Relaxed structures from a DFT study of Si on Os's site paired with one Os vacancy in OsSi (Pm-3m)

They can include metastable forms and reference structures, such as a clean host or a free molecule. Learned potentials proposed many of the starting structures, and made any amorphous part.

A periodic cell (Os52Si55), relaxed in r2SCAN:
107
Lattice="8.8077 8.8077 0 8.8077 0 8.8077 8.8077 0 -8.8077" pbc="T T T"
Si 13.226 4.418 -7.352
Si 16.184 7.375 -7.376
Si 10.304 1.495 -7.289
Os 8.811 0.002 -5.902
Os 11.74 0.006 -5.874
Os 8.815 2.931 -5.874
Os 11.753 2.944 -5.88
Os 11.748 5.871 -5.873
Os 14.687 5.878 -5.88
Si 7.326 1.467 -4.41
Si 10.281 1.472 -4.397
Si 13.217 1.462 -4.409
Si 10.271 4.408 -4.409
Si 13.226 4.418 -4.419
Si 16.159 4.417 -4.419
Si 16.144 7.335 -4.402
Si 19.083 7.325 -4.41
Si 13.226 7.35 -4.419
Os 8.812 0.003 -2.941
Os 14.682 0.006 -2.933
Os 8.799 2.939 -2.94
Os 11.747 2.938 -2.939
Os 14.687 2.944 -2.946
Os 8.815 5.873 -2.933
Os 11.753 5.878 -2.946
Os 14.68 5.871 -2.94
Os 17.613 5.876 -2.938
Os 14.685 8.804 -2.938
Os 20.555 8.798 -2.94
Si 4.369 1.537 -1.539
Si 7.332 1.462 -1.463
Si 10.276 1.467 -1.469
Si 13.205 1.472 -1.474
Si 16.096 1.495 -1.497
Si 7.326 4.409 -1.468
Si 10.281 4.396 -1.474
Si 13.217 4.408 -1.463
Si 16.154 4.408 -1.468
Si 19.154 4.368 -1.539
Si 10.304 7.287 -1.496
Si 13.217 7.345 -1.468
Si 16.143 7.334 -1.48
Si 19.079 7.331 -1.464
Si 22.025 7.325 -1.468
Os 5.829 0.005 -0.007
Os 11.749 0.003 -0.005
Os 14.71 0.002 -0.003
Os 17.614 2.833 0.001
Os 5.877 2.937 0.002
Os 8.812 2.94 -0.004
Os 11.748 2.939 0.009
Os 14.682 2.931 -0.008
Os 17.622 5.828 -0.007
Os 8.811 5.9 -0.003
Os 11.74 5.873 -0.008
Os 14.679 5.871 -0.005
Os 20.553 5.876 0.002
Os 11.642 8.805 0.001
Os 17.602 8.793 0.013
Si 4.409 1.467 1.462
Si 7.335 1.479 1.472
Si 10.271 1.462 1.475
Si 13.218 1.467 1.482
Si 16.135 1.462 1.48
Si 7.336 4.4 1.471
Si 10.276 4.409 1.481
Si 13.225 4.416 1.478
Si 16.151 4.386 1.464
Si 19.083 4.408 1.462
Si 10.271 7.326 1.48
Si 13.195 7.342 1.464
Si 16.138 7.329 1.477
Si 19.096 7.334 1.472
Si 22.017 7.335 1.471
Os 5.872 0.004 2.936
Os 14.679 0.005 2.936
Os 5.872 2.939 2.935
Os 8.806 2.937 2.93
Os 14.691 2.938 2.924
Os 8.814 5.87 2.936
Os 11.747 5.883 2.924
Os 14.68 5.871 2.936
Os 17.62 5.87 2.936
Os 20.553 8.804 2.931
Os 8.814 0.005 2.978
Os 11.748 2.94 2.956
Si 7.346 1.466 4.398
Si 10.346 1.537 4.438
Si 16.137 4.416 4.39
Si 13.225 7.329 4.39
Si 16.151 7.342 4.42
Si 19.083 7.345 4.398
Si 13.144 1.545 4.471
Si 10.354 4.335 4.471
Si 13.112 4.303 4.503
Os 11.743 0.025 5.872
Os 8.834 2.934 5.872
Os 14.659 2.939 5.867
Os 11.748 5.85 5.867
Os 14.691 5.882 5.869
Os 17.614 8.805 5.973
Si 10.55 1.741 7.065
Si 13.144 4.335 7.261
Si 16.135 7.326 7.344
Si 8.983 0.175 8.631
Os 11.743 2.934 8.781
Os 14.679 5.87 8.801

A periodic cell (Os52Si55), relaxed in r2SCAN:
107
Lattice="8.8077 8.8077 0 8.8077 0 8.8077 8.8077 0 -8.8077" pbc="T T T"
Si 8.773 0 -8.772
Si 10.309 1.491 -7.322
Si 13.203 4.402 -7.346
Si 16.101 7.311 -7.295
Os 5.871 0 -5.873
Os 8.803 0 -5.946
Os 8.81 2.928 -5.879
Os 11.746 2.933 -5.871
Os 11.744 5.865 -5.879
Os 14.673 5.872 -5.867
Si 7.325 1.479 -4.407
Si 10.277 1.474 -4.406
Si 13.214 1.47 -4.408
Si 10.267 4.416 -4.413
Si 13.216 4.413 -4.41
Si 16.152 4.402 -4.397
Si 16.133 7.328 -4.407
Si 19.085 7.334 -4.406
Si 13.124 7.426 -4.318
Os 8.797 0 -2.97
Os 5.846 0 -2.935
Os 11.74 0 -2.934
Os 8.814 2.937 -2.94
Os 11.746 2.949 -2.941
Os 14.677 2.933 -2.94
Os 11.746 5.898 -2.94
Os 14.685 5.865 -2.938
Os 17.621 5.871 -2.94
Si 4.325 1.385 -1.552
Si 10.388 7.43 -1.582
Si 13.133 7.423 -1.552
Si 7.329 1.481 -1.466
Si 10.278 1.476 -1.472
Si 13.212 1.474 -1.471
Si 16.129 1.49 -1.502
Si 7.337 4.408 -1.484
Si 10.273 4.423 -1.467
Si 13.219 4.416 -1.461
Si 16.145 4.4 -1.484
Si 19.081 4.385 -1.467
Si 16.137 7.326 -1.466
Si 19.086 7.331 -1.472
Si 22.02 7.334 -1.471
Os 2.921 0 -0.003
Os 5.884 0 0.005
Os 8.826 0 -0.021
Os 11.776 0 0.009
Os 14.752 0 0.003
Os 17.625 2.819 -0.011
Os 2.932 2.932 0
Os 5.87 2.938 -0.006
Os 11.746 2.937 -0.008
Os 14.685 2.928 -0.004
Os 8.811 2.973 -0.005
Os 17.619 5.835 -0.005
Os 11.739 5.875 0
Os 14.678 5.87 -0.006
Os 20.553 5.871 -0.008
Os 8.817 5.989 -0.011
Si 4.423 1.48 1.462
Si 7.34 1.463 1.467
Si 10.272 1.481 1.477
Si 13.213 1.479 1.481
Si 16.101 1.496 1.513
Si 7.337 4.405 1.469
Si 10.291 4.408 1.469
Si 13.203 4.405 1.462
Si 16.144 4.402 1.469
Si 19.098 4.4 1.469
Si 10.309 7.317 1.486
Si 13.231 7.328 1.462
Si 16.147 7.345 1.466
Si 19.08 7.326 1.477
Si 22.021 7.328 1.481
Os 2.934 0 2.933
Os 5.866 0 2.94
Os 8.801 0 2.922
Os 5.871 2.936 2.935
Os 8.812 2.937 2.936
Os 11.744 2.943 2.928
Os 14.673 2.936 2.941
Os 8.811 5.879 2.929
Os 11.746 5.875 2.937
Os 14.679 5.871 2.935
Os 17.619 5.87 2.936
Os 11.741 0 2.959
Si 7.344 1.48 4.383
Si 10.267 4.392 4.395
Si 13.216 4.395 4.397
Si 16.152 4.405 4.411
Si 13.214 7.337 4.4
Si 16.152 7.328 4.383
Si 10.358 1.385 4.481
Si 13.124 1.382 4.49
Si 19.166 7.423 4.481
Os 5.873 0 5.872
Os 8.809 0 5.884
Os 8.806 2.932 5.875
Os 11.746 2.909 5.868
Os 14.685 2.943 5.87
Os 11.746 5.858 5.867
Os 14.677 5.875 5.867
Os 17.613 5.875 5.874
Si 10.388 1.378 7.226
Si 13.219 4.392 7.347
Si 16.128 7.318 7.305
Os 14.685 5.879 8.803

A periodic cell (Os52Si55), relaxed in r2SCAN:
107
Lattice="8.8077 8.8077 0 8.8077 0 8.8077 8.8077 0 -8.8077" pbc="T T T"
Si 10.358 1.44 -7.369
Si 13.217 4.393 -7.337
Si 16.126 7.29 -7.297
Os 8.801 0 -5.931
Os 8.812 2.934 -5.875
Os 11.744 2.939 -5.87
Os 11.748 5.873 -5.875
Os 14.677 5.87 -5.871
Si 7.338 1.465 -4.398
Si 10.273 1.477 -4.41
Si 13.217 1.472 -4.416
Si 10.285 4.405 -4.404
Si 13.201 4.406 -4.402
Si 16.147 4.403 -4.405
Si 13.215 7.335 -4.393
Si 16.145 7.342 -4.399
Si 19.08 7.33 -4.411
Os 8.812 0 -2.955
Os 2.927 0 -2.897
Os 5.873 0 -2.945
Os 11.746 0 -2.947
Os 14.678 0 -2.932
Os 5.868 2.932 -2.933
Os 8.812 2.934 -2.937
Os 11.748 2.935 -2.936
Os 14.678 2.938 -2.939
Os 8.812 5.873 -2.936
Os 11.742 5.871 -2.938
Os 14.675 5.876 -2.933
Os 17.619 5.873 -2.937
Si 7.332 1.476 -1.479
Si 10.28 1.474 -1.476
Si 13.219 1.474 -1.476
Si 16.13 1.51 -1.517
Si 7.338 4.396 -1.467
Si 10.272 4.41 -1.479
Si 13.216 4.416 -1.474
Si 16.146 4.41 -1.467
Si 19.08 4.397 -1.479
Si 16.14 7.33 -1.479
Si 19.088 7.333 -1.476
Si 22.027 7.334 -1.476
Si 4.334 1.386 -1.388
Si 10.347 7.391 -1.419
Si 13.142 7.42 -1.389
Os 5.872 0 -0.003
Os 11.792 0 -0.001
Os 14.799 0 -0.002
Si 17.581 0.008 0.015
Os 2.931 2.899 -0.001
Os 5.875 2.943 -0.002
Os 8.814 2.945 -0.002
Os 11.749 2.947 -0.002
Os 14.681 2.93 -0.002
Os 17.607 2.884 -0.001
Os 8.797 5.913 -0.002
Os 11.736 5.91 -0.001
Os 14.681 5.864 -0.002
Os 17.621 5.857 -0.002
Os 20.555 5.861 -0.002
Os 23.487 5.877 -0.002
Os 17.636 8.805 -0.007
Si 4.334 1.384 1.383
Si 10.355 7.374 1.43
Si 13.142 7.422 1.383
Si 7.332 1.476 1.475
Si 10.28 1.473 1.472
Si 13.219 1.474 1.472
Si 16.123 1.517 1.514
Si 7.337 4.395 1.464
Si 10.273 4.408 1.476
Si 13.216 4.416 1.471
Si 16.145 4.412 1.464
Si 19.08 4.4 1.475
Si 16.14 7.33 1.475
Si 19.088 7.333 1.472
Si 22.027 7.333 1.472
Os 2.933 0 2.899
Os 5.875 0 2.941
Os 8.815 0 2.939
Os 11.749 0 2.946
Os 14.682 0 2.928
Os 5.867 2.932 2.93
Os 8.811 2.935 2.933
Os 11.747 2.934 2.933
Os 14.677 2.938 2.937
Os 8.812 5.874 2.932
Os 11.743 5.869 2.937
Os 14.675 5.876 2.93
Os 17.619 5.872 2.933
Si 7.337 1.465 4.393
Si 10.272 1.477 4.407
Si 13.216 1.472 4.415
Si 10.285 4.403 4.403
Si 13.201 4.404 4.404
Si 16.146 4.405 4.404
Si 13.217 7.335 4.391
Si 16.145 7.342 4.394
Si 19.079 7.33 4.408
Os 8.796 0 5.905
Os 8.812 2.934 5.872
Os 11.743 2.938 5.869
Os 11.747 5.873 5.872
Os 14.677 5.87 5.869
Si 13.216 4.392 7.334
Si 16.133 7.297 7.294
Si 10.35 1.422 7.382

A periodic cell (Os52Si55), relaxed in r2SCAN:
107
Lattice="8.8077 8.8077 0 8.8077 0 8.8077 8.8077 0 -8.8077" pbc="T T T"
Si 17.496 8.594 -8.641
Si 10.29 1.511 -7.428
Si 13.201 4.424 -7.343
Si 16.039 7.24 -7.231
Os 17.616 8.797 -6.012
Os 8.823 2.922 -5.883
Os 11.73 2.927 -5.876
Os 11.745 5.876 -5.86
Os 14.689 8.8 -5.875
Os 14.659 5.848 -5.847
Os 17.604 5.848 -5.847
Si 7.335 1.473 -4.41
Si 10.273 1.462 -4.433
Si 13.201 1.463 -4.413
Si 16.18 4.34 -4.368
Si 10.272 4.407 -4.411
Si 13.212 4.38 -4.4
Si 16.127 7.326 -4.397
Si 19.081 7.34 -4.395
Si 13.11 7.434 -4.327
Os 8.774 0.001 -3.011
Os 11.711 0.007 -2.975
Os 5.809 0.001 -2.94
Os 5.886 2.932 -2.928
Os 8.822 2.929 -2.944
Os 11.744 2.941 -2.942
Os 14.676 2.918 -2.936
Os 14.707 5.842 -2.943
Os 8.824 5.865 -2.925
Os 11.751 5.894 -2.933
Os 17.63 5.877 -2.934
Os 23.44 8.802 -2.947
Si 4.148 1.333 -1.557
Si 13.294 7.242 -1.579
Si 10.353 7.408 -1.635
Si 7.3 1.483 -1.469
Si 10.274 1.488 -1.482
Si 13.241 1.473 -1.474
Si 16.277 1.471 -1.473
Si 7.348 4.405 -1.481
Si 10.274 4.424 -1.459
Si 13.216 4.385 -1.468
Si 16.157 4.396 -1.49
Si 19.069 4.38 -1.497
Si 16.15 7.346 -1.478
Si 19.088 7.338 -1.472
Si 22.029 7.348 -1.472
Os 8.782 0.051 -0.069
Os 5.725 0.004 -0.006
Os 14.824 0.015 -0.013
Os 11.782 0.051 -0.015
Os 5.88 2.947 -0.003
Os 14.675 2.937 -0.007
Os 8.812 2.989 -0.021
Os 11.743 2.974 -0.007
Os 17.6 3.046 -0.015
Os 20.558 3.084 0.001
Os 5.892 5.889 -0.003
Os 14.69 5.866 0
Os 17.618 5.937 -0.001
Os 8.818 6.001 0.002
Os 11.775 5.96 0.023
Os 20.571 5.952 0.006
Si 11.954 8.522 0.214
Si 7.331 1.465 1.445
Si 10.264 1.483 1.484
Si 13.226 1.478 1.474
Si 16.128 1.54 1.485
Si 4.432 1.565 1.478
Si 7.332 4.376 1.47
Si 10.286 4.38 1.462
Si 13.218 4.362 1.477
Si 16.174 4.4 1.472
Si 19.102 4.447 1.471
Si 16.165 7.347 1.461
Si 19.081 7.345 1.473
Si 22.019 7.343 1.485
Si 10.281 7.159 1.628
Si 13.348 7.2 1.594
Os 11.751 8.788 2.814
Os 17.593 8.804 2.848
Os 5.863 2.924 2.94
Os 8.803 2.931 2.911
Os 11.738 2.936 2.935
Os 14.676 2.916 2.946
Os 17.631 5.869 2.949
Os 14.667 8.8 2.923
Os 11.736 0.017 2.956
Os 11.769 5.84 2.966
Os 14.713 5.833 2.963
Si 7.344 1.478 4.371
Si 13.203 4.338 4.45
Si 10.269 4.357 4.413
Si 16.164 4.368 4.429
Si 13.22 7.333 4.425
Si 16.155 7.33 4.376
Si 19.148 7.419 4.446
Si 13.125 1.407 4.489
Si 10.395 1.345 4.605
Os 17.526 8.807 5.734
Os 8.804 2.935 5.847
Os 11.743 2.939 5.883
Os 11.751 5.876 5.873
Os 14.684 5.863 5.872
Si 16.12 7.311 7.253
Si 13.23 4.407 7.351
Os 10.419 0.91 7.806

A periodic cell (Os52Si55), relaxed in r2SCAN:
107
Lattice="8.8077 8.8077 0 8.8077 0 8.8077 8.8077 0 -8.8077" pbc="T T T"
Si 17.54 8.707 -8.718
Si 10.462 1.34 -7.545
Si 13.204 4.396 -7.35
Si 16.088 7.266 -7.269
Os 8.822 0.004 -6.034
Os 8.809 2.937 -5.863
Os 11.73 2.945 -5.87
Os 14.685 5.848 -5.87
Os 11.744 5.888 -5.85
Os 14.693 8.804 -5.862
Si 13.285 7.267 -4.466
Si 7.339 1.479 -4.408
Si 10.259 1.482 -4.435
Si 13.198 1.471 -4.411
Si 10.278 4.411 -4.399
Si 13.202 4.376 -4.406
Si 16.175 4.365 -4.379
Si 16.153 7.333 -4.401
Si 19.082 7.341 -4.398
Os 8.736 0.012 -3.011
Os 17.597 2.961 -2.958
Si 11.836 8.708 -3.014
Os 5.713 0.004 -2.924
Os 11.678 0.027 -2.92
Os 5.883 2.937 -2.938
Os 8.818 2.942 -2.929
Os 14.667 2.933 -2.941
Os 11.741 2.979 -2.936
Os 8.839 5.893 -2.907
Os 14.69 5.87 -2.932
Os 17.628 5.889 -2.926
Os 20.563 5.893 -2.924
Os 11.764 5.989 -2.924
Os 23.398 8.804 -2.937
Si 7.312 1.482 -1.487
Si 10.272 1.491 -1.475
Si 13.224 1.473 -1.47
Si 16.218 1.484 -1.508
Si 7.347 4.411 -1.469
Si 10.274 4.415 -1.472
Si 13.219 4.388 -1.465
Si 16.162 4.394 -1.461
Si 19.067 4.361 -1.487
Si 16.156 7.341 -1.472
Si 19.089 7.327 -1.465
Si 22.022 7.343 -1.467
Si 13.306 7.243 -1.365
Si 10.368 7.335 -1.378
Si 4.203 1.341 -1.286
Os 8.827 0.027 -0.069
Os 11.793 0.018 0.046
Os 14.816 0.009 -0.002
Os 5.877 2.945 -0.017
Os 11.746 2.933 -0.001
Os 14.68 2.921 -0.009
Os 8.811 2.979 -0.006
Os 17.614 2.956 -0.01
Os 20.552 3.033 -0.002
Os 14.712 5.839 0.013
Os 5.897 5.888 -0.003
Os 11.775 5.866 0.028
Os 17.63 5.893 0.009
Os 20.571 5.912 0.017
Os 8.822 5.989 0.017
Os 14.665 8.805 0.001
Si 4.38 1.444 1.441
Si 13.118 7.446 1.371
Si 7.335 1.471 1.452
Si 10.277 1.473 1.478
Si 13.222 1.475 1.475
Si 16.152 1.544 1.485
Si 7.341 4.376 1.456
Si 10.282 4.388 1.473
Si 13.235 4.387 1.488
Si 16.188 4.379 1.456
Si 19.087 4.401 1.478
Si 16.141 7.325 1.476
Si 19.087 7.343 1.468
Si 22.024 7.34 1.47
Si 10.382 7.243 1.56
Os 17.617 8.805 2.844
Os 5.857 2.927 2.917
Os 8.806 2.933 2.92
Os 11.738 2.921 2.933
Os 14.676 2.924 2.929
Os 8.814 5.87 2.943
Os 14.682 5.862 2.935
Os 17.621 5.869 2.944
Os 11.747 8.805 2.919
Os 14.672 8.804 2.926
Os 11.76 5.839 2.965
Os 11.744 0.009 3.07
Si 7.299 1.48 4.36
Si 13.232 1.544 4.405
Si 10.285 4.394 4.416
Si 13.203 4.379 4.441
Si 16.148 4.394 4.401
Si 13.223 7.325 4.394
Si 16.117 7.33 4.37
Si 19.007 7.332 4.377
Si 10.239 1.484 4.471
Os 8.654 0.031 5.715
Os 11.736 2.956 5.867
Os 14.691 5.869 5.874
Si 13.225 4.401 7.341
Si 16.124 7.332 7.26
Os 10.519 0.876 7.581

A periodic cell (Os52Si55), relaxed in r2SCAN:
107
Lattice="8.8077 8.8077 0 8.8077 0 8.8077 8.8077 0 -8.8077" pbc="T T T"
Si 13.22 4.412 -7.358
Si 16.252 7.443 -7.445
Si 10.262 1.453 -7.281
Os 11.745 0.009 -5.865
Os 8.818 2.936 -5.865
Os 11.752 2.943 -5.888
Os 14.686 5.877 -5.879
Os 17.611 8.803 -5.886
Si 7.331 1.468 -4.415
Si 10.282 1.473 -4.397
Si 13.217 1.459 -4.409
Si 10.268 4.408 -4.409
Si 13.229 4.42 -4.421
Si 16.166 4.412 -4.413
Si 16.139 7.33 -4.415
Si 19.085 7.33 -4.415
Si 13.221 7.357 -4.413
Os 5.882 0 -2.928
Os 8.81 0.001 -2.94
Os 14.672 0.009 -2.937
Os 8.806 2.935 -2.937
Os 11.751 2.942 -2.944
Os 14.695 2.943 -2.945
Os 8.819 5.863 -2.937
Os 11.752 5.886 -2.945
Os 14.683 5.875 -2.936
Os 17.617 5.88 -2.928
Os 20.552 8.805 -2.937
Si 4.466 1.483 -1.484
Si 7.349 1.463 -1.464
Si 10.277 1.468 -1.47
Si 13.204 1.473 -1.475
Si 16.088 1.453 -1.455
Si 7.331 4.414 -1.47
Si 10.282 4.396 -1.475
Si 13.217 4.408 -1.461
Si 16.146 4.407 -1.47
Si 19.099 4.465 -1.484
Si 10.262 7.279 -1.455
Si 13.216 7.337 -1.47
Si 16.145 7.336 -1.478
Si 19.079 7.348 -1.464
Si 22.03 7.33 -1.47
Os 11.747 0.001 -0.003
Os 5.882 2.926 -0.002
Os 8.81 2.938 -0.003
Os 11.744 2.935 0.001
Os 14.672 2.936 -0.011
Os 17.597 2.917 0.018
Os 8.804 5.884 0.003
Os 11.745 5.863 -0.011
Os 14.678 5.869 -0.003
Os 17.609 5.858 0.006
Os 20.543 5.88 -0.002
Os 11.726 8.788 0.018
Os 14.667 8.8 0.006
Os 17.611 8.802 0.004
Os 23.501 8.802 0.004
Si 16.18 1.406 1.435
Si 10.215 7.371 1.435
Si 4.408 1.468 1.469
Si 7.337 1.476 1.47
Si 10.272 1.463 1.458
Si 13.223 1.468 1.476
Si 7.331 4.413 1.476
Si 10.277 4.414 1.476
Si 13.223 4.414 1.476
Si 16.141 4.387 1.474
Si 19.085 4.407 1.469
Si 13.196 7.332 1.474
Si 16.133 7.324 1.482
Si 19.093 7.336 1.47
Si 22.03 7.33 1.476
Os 5.87 0.002 2.937
Os 11.735 0 2.925
Os 5.876 2.934 2.931
Os 8.809 2.926 2.925
Os 11.75 2.941 2.947
Os 14.699 2.931 2.916
Os 11.74 5.89 2.916
Os 14.676 5.867 2.939
Os 17.618 5.869 2.937
Os 20.551 5.875 2.931
Os 17.609 8.8 2.948
Os 14.663 0.005 2.952
Os 8.814 5.854 2.952
Si 10.292 1.483 4.341
Si 7.338 1.468 4.399
Si 13.182 1.53 4.433
Si 10.339 4.373 4.433
Si 16.139 4.414 4.392
Si 13.223 7.33 4.392
Si 16.141 7.332 4.419
Si 19.085 7.337 4.399
Si 13.109 4.3 4.506
Os 11.764 0.019 5.851
Os 14.668 2.941 5.865
Os 8.828 2.955 5.851
Os 11.75 5.859 5.865
Os 14.699 5.89 5.875
Os 17.597 8.788 5.889
Si 10.931 2.122 6.684
Si 13.182 4.373 7.276
Si 16.18 7.371 7.4
Si 9.623 0.814 7.992
Os 11.764 2.955 8.787
Os 14.663 5.854 8.801
